Relaxed point defects in FeZn2Rh3 (P-3m1)

Each is one defect in a periodic cell, named by the atoms that it adds and removes. Nearby atoms may have rearranged, and its site needn't be the most stable one. Unless it was free, the lattice is the bulk crystal's, which may come from another functional.

One Fe vacancy (Fe13Rh42Zn28, net moment 4.6 μB), relaxed in r2SCAN:
83
Lattice="-8.4287 -7.2994 0 -2.1072 10.9492 0 4.2143 0 -10.3603" pbc="T T T"
Fe -4.225 0.024 -10.358
Fe 0.015 7.316 -10.359
Fe 0.024 -0.004 -10.345
Rh -4.219 -2.419 -9.502
Rh -0.008 -2.446 -9.499
Rh -2.095 1.219 -9.504
Rh 2.136 1.198 -9.516
Rh -4.243 4.853 -9.528
Rh 0 4.863 -9.517
Rh 2.106 8.549 -9.517
Zn -2.138 6.054 -8.651
Zn -4.215 -4.867 -8.648
Zn -2.105 -1.212 -8.626
Zn 2.105 -1.219 -8.635
Zn -4.216 2.439 -8.649
Zn 0.039 2.415 -8.642
Zn 2.1 6.122 -8.646
Rh -2.114 -3.645 -7.768
Rh -4.209 0.009 -7.764
Rh -6.324 3.65 -7.829
Rh -2.09 3.63 -7.778
Rh 2.117 3.671 -7.772
Rh -0.026 7.291 -7.77
Rh 0.001 -0.008 -7.744
Zn -4.21 -2.418 -6.9
Zn -0.011 -2.438 -6.896
Zn -6.336 1.226 -6.922
Zn -2.098 1.213 -6.898
Zn 2.119 1.218 -6.921
Zn -4.216 4.854 -6.934
Zn 0.001 4.859 -6.909
Rh -4.208 -4.854 -6.042
Rh -6.325 -1.209 -6.032
Rh -2.103 -1.21 -6.009
Rh -4.21 2.426 -6.042
Rh 0.012 2.424 -6.023
Rh -2.112 6.073 -6.039
Rh -0.018 9.731 -6.024
Fe -6.323 3.649 -5.251
Fe -6.315 -3.646 -5.181
Fe -2.107 -3.65 -5.18
Fe -4.218 0.005 -5.172
Fe -2.103 3.644 -5.188
Fe -0.007 7.296 -5.179
Fe 0.002 0.001 -5.109
Rh -4.219 4.86 -4.351
Rh -6.303 -6.081 -4.336
Rh -4.209 -2.423 -4.321
Rh -6.333 1.225 -4.337
Rh -2.111 1.224 -4.319
Rh 0.004 4.858 -4.328
Rh -2.113 8.504 -4.318
Zn -4.203 -4.861 -3.464
Zn -6.323 -1.21 -3.451
Zn -4.224 2.437 -3.462
Zn -2.112 6.067 -3.461
Zn -2.105 -1.205 -3.427
Zn -8.441 2.431 -3.44
Zn 0.015 2.424 -3.439
Rh -6.296 -3.641 -2.591
Rh -8.439 -0.022 -2.589
Rh -4.231 0.02 -2.582
Rh -2.112 3.64 -2.596
Rh -6.323 3.658 -2.617
Rh -4.208 7.295 -2.592
Rh 0.002 0 -2.531
Zn -6.319 -6.08 -1.725
Zn -8.421 -2.472 -1.714
Zn -4.184 -2.405 -1.709
Zn -6.361 1.235 -1.719
Zn -2.106 1.211 -1.712
Zn -4.216 4.861 -1.735
Zn -2.106 8.517 -1.712
Rh -4.226 2.431 -0.856
Rh -6.314 6.095 -0.861
Rh -2.102 6.069 -0.858
Rh -8.427 -4.899 -0.843
Rh -6.322 -1.213 -0.843
Rh -2.078 -1.203 -0.832
Rh -8.458 2.451 -0.844
Fe -6.337 -3.666 -0.001
Fe -2.097 3.625 -0.002
Fe -6.345 3.654 -0.015
